Relaxed surfaces of HgCu2TiSe4 (I-42m)

Miller indices refer to the conventional cell with roughly a = 5.8 Å, c = 11.1 Å. A slab's termination, or an adsorbate's site, needn't be the most stable one. Unless it was free, the lattice is the bulk crystal's, which may come from another functional.

A (001) slab (6 Cu, 3 Hg, 12 Se and 3 Ti atoms), relaxed in r2SCAN:
24
Lattice="5.7604 0 0 0 5.7604 0 0 0 31.6127" pbc="T T F"
Se 4.218 1.682 8.658
Se 1.543 4.079 8.658
Hg 0 0 9.947
Cu 0 2.88 10.078
Ti 2.88 2.88 10.219
Se 1.566 1.468 11.703
Se 4.195 4.292 11.703
Cu 0 2.88 12.82
Cu 2.88 0 13.168
Se 4.473 1.371 14.279
Se 1.288 4.389 14.279
Ti 0 0 15.806
Hg 2.88 2.88 15.806
Se 1.288 1.371 17.334
Se 4.473 4.389 17.334
Cu 2.88 0 18.445
Cu 0 2.88 18.793
Se 4.195 1.468 19.91
Se 1.566 4.292 19.91
Ti 2.88 2.88 21.394
Cu 0 2.88 21.534
Hg 0 0 21.666
Se 1.543 1.682 22.955
Se 4.218 4.079 22.955

A (001) slab (6 Cu, 3 Hg, 12 Se and 3 Ti atoms), relaxed in r2SCAN with the first 12 atoms held:
24
Lattice="5.7604 0 0 0 5.7604 0 0 0 30.3225" pbc="T T F"
Se 1.327 1.327 11.697
Se 4.434 4.434 11.697
Cu 2.88 0 12.988
Cu 0 2.88 12.988
Se 4.207 1.553 14.278
Se 1.553 4.207 14.278
Hg 0 0 15.806
Ti 2.88 2.88 15.806
Se 1.553 1.553 17.335
Se 4.207 4.207 17.335
Cu 2.88 0 18.625
Cu 0 2.88 18.625
Cu 2.88 0 7.795
Cu 0 2.88 7.795
Se 4.423 1.337 8.566
Se 1.337 4.423 8.566
Ti 0 0 10.189
Hg 2.88 2.88 10.275
Se 4.367 1.393 19.881
Se 1.393 4.367 19.881
Ti 0 0 21.342
Hg 2.88 2.88 21.794
Se 1.246 1.246 22.896
Se 4.514 4.514 22.896
